Relaxed structures from a DFT study of gaseous Ga(AsH3); name: (arsine)gallium

They can include metastable forms and fragments. An ion may have rearranged or come apart. Learned potentials proposed many of the starting structures.

The neutral form of Ga(AsH3) (1 As, 1 Ga and 3 H atoms, doublet), relaxed in ωB97X-D3(BJ):
5
pbc="F F F"
Ga -0.415 1.286 -2.264
As 0.008 -0.232 -0.011
H 0.116 0.931 0.947
H -0.956 -1.035 0.841
H 1.247 -0.949 0.488

The cation of Ga(AsH3) (1 As, 1 Ga and 3 H atoms, charge +1, singlet), relaxed in ωB97X-D3(BJ):
5
pbc="F F F"
Ga -0.439 1.122 -2.414
As 0.024 -0.061 0.132
H 0.198 0.851 1.309
H -1.022 -0.986 0.678
H 1.239 -0.925 0.295

The anion of Ga(AsH3) (1 As, 1 Ga and 3 H atoms, charge -1, triplet), relaxed in ωB97X-D3(BJ):
5
pbc="F F F"
Ga -0.426 1.114 -2.362
As 0.002 -0.004 0.013
H 0.208 0.782 1.318
H -0.977 -0.969 0.701
H 1.193 -0.922 0.33
